Relaxed crystal structures

NaPt3P (P4/nmm), relaxed in r2SCAN:
{"group": "P4/nmm", "origin": 2, "cell": {"a": 5.576, "c": 5.457}, "sites": [["Na", "2a", 0.75, 0.25, 0], ["Pt", "2c", 0.25, 0.25, 0.1373], ["Pt", "4e", 0, 0, 0.5], ["P", "2c", 0.25, 0.25, 0.7406]]}

CsPt2P2 (C2/m), relaxed in r2SCAN:
{"group": "C2/m", "cell": {"a": 5.536, "b": 6.657, "c": 7.423, "beta": 115.3}, "sites": [["Cs", "2c", 0, 0, 0.5], ["Pt", "4g", 0, 0.2932, 0], ["P", "4i", 0.272, 0, 0.1385]]}

KPt2P2 (C2/m), relaxed in r2SCAN:
{"group": "C2/m", "cell": {"a": 5.5, "b": 6.658, "c": 6.729, "beta": 116.69}, "sites": [["K", "2c", 0, 0, 0.5], ["Pt", "4g", 0, 0.2932, 0], ["P", "4i", 0.2792, 0, 0.1574]]}

KPt2P (P4/nmm), relaxed in r2SCAN:
{"group": "P4/nmm", "origin": 2, "cell": {"a": 5.531, "c": 5.977}, "sites": [["K", "2a", 0.75, 0.25, 0], ["Pt", "4e", 0, 0, 0.5], ["P", "2c", 0.25, 0.25, 0.7097]]}

NaZr3P4 (R-3m), relaxed in r2SCAN:
{"group": "R-3m", "cell": {"a": 3.767, "c": 39.131}, "sites": [["Na", "3a", 0, 0, 0], ["Zr", "3b", 0, 0, 0.5], ["Zr", "6c", 0, 0, 0.2468], ["P", "6c", 0, 0, 0.1275], ["P", "6c", 0, 0, 0.3837]]}

NaTi3P4 (R-3m), relaxed in r2SCAN:
{"group": "R-3m", "cell": {"a": 3.544, "c": 38.059}, "sites": [["Na", "3a", 0, 0, 0], ["Ti", "3b", 0, 0, 0.5], ["Ti", "6c", 0, 0, 0.2429], ["P", "6c", 0, 0, 0.129], ["P", "6c", 0, 0, 0.3874]]}

NaHf4P5 (R-3m), relaxed in r2SCAN:
{"group": "R-3m", "cell": {"a": 3.724, "c": 47.921}, "sites": [["Na", "3a", 0, 0, 0], ["Hf", "6c", 0, 0, 0.1972], ["Hf", "6c", 0, 0, 0.4038], ["P", "3b", 0, 0, 0.5], ["P", "6c", 0, 0, 0.1041], ["P", "6c", 0, 0, 0.2919]]}

NaHf4P5 (P63/mmc), relaxed in r2SCAN:
{"group": "P6_3/mmc", "cell": {"a": 3.714, "c": 32.231}, "sites": [["Na", "2a", 0, 0, 0], ["P", "4f", "1/3", "2/3", 0.0616], ["Hf", "4f", "1/3", "2/3", 0.6052], ["P", "4e", 0, 0, 0.1546], ["Hf", "4f", "1/3", "2/3", 0.2006], ["P", "2d", "1/3", "2/3", 0.75]]}

NaHf4P5 (I4/m), relaxed in r2SCAN:
{"group": "I4/m", "cell": {"a": 8.362, "c": 5.27}, "sites": [["Na", "2a", 0, 0, 0], ["Hf", "8h", 0.2036, 0.3952, 0], ["P", "2b", 0, 0, 0.5], ["P", "8h", 0.3085, 0.1006, 0]]}

NaHf4P5 (C2/m), relaxed in r2SCAN:
{"group": "C2/m", "cell": {"a": 12.498, "b": 3.721, "c": 9.232, "beta": 120.01}, "sites": [["Na", "2a", 0, 0, 0], ["Hf", "4i", 0.205, 0, 0.7997], ["Hf", "4i", 0.4058, 0, 0.6039], ["P", "2c", 0, 0, 0.5], ["P", "4i", 0.2022, 0, 0.3093], ["P", "4i", 0.392, 0, 0.1062]]}
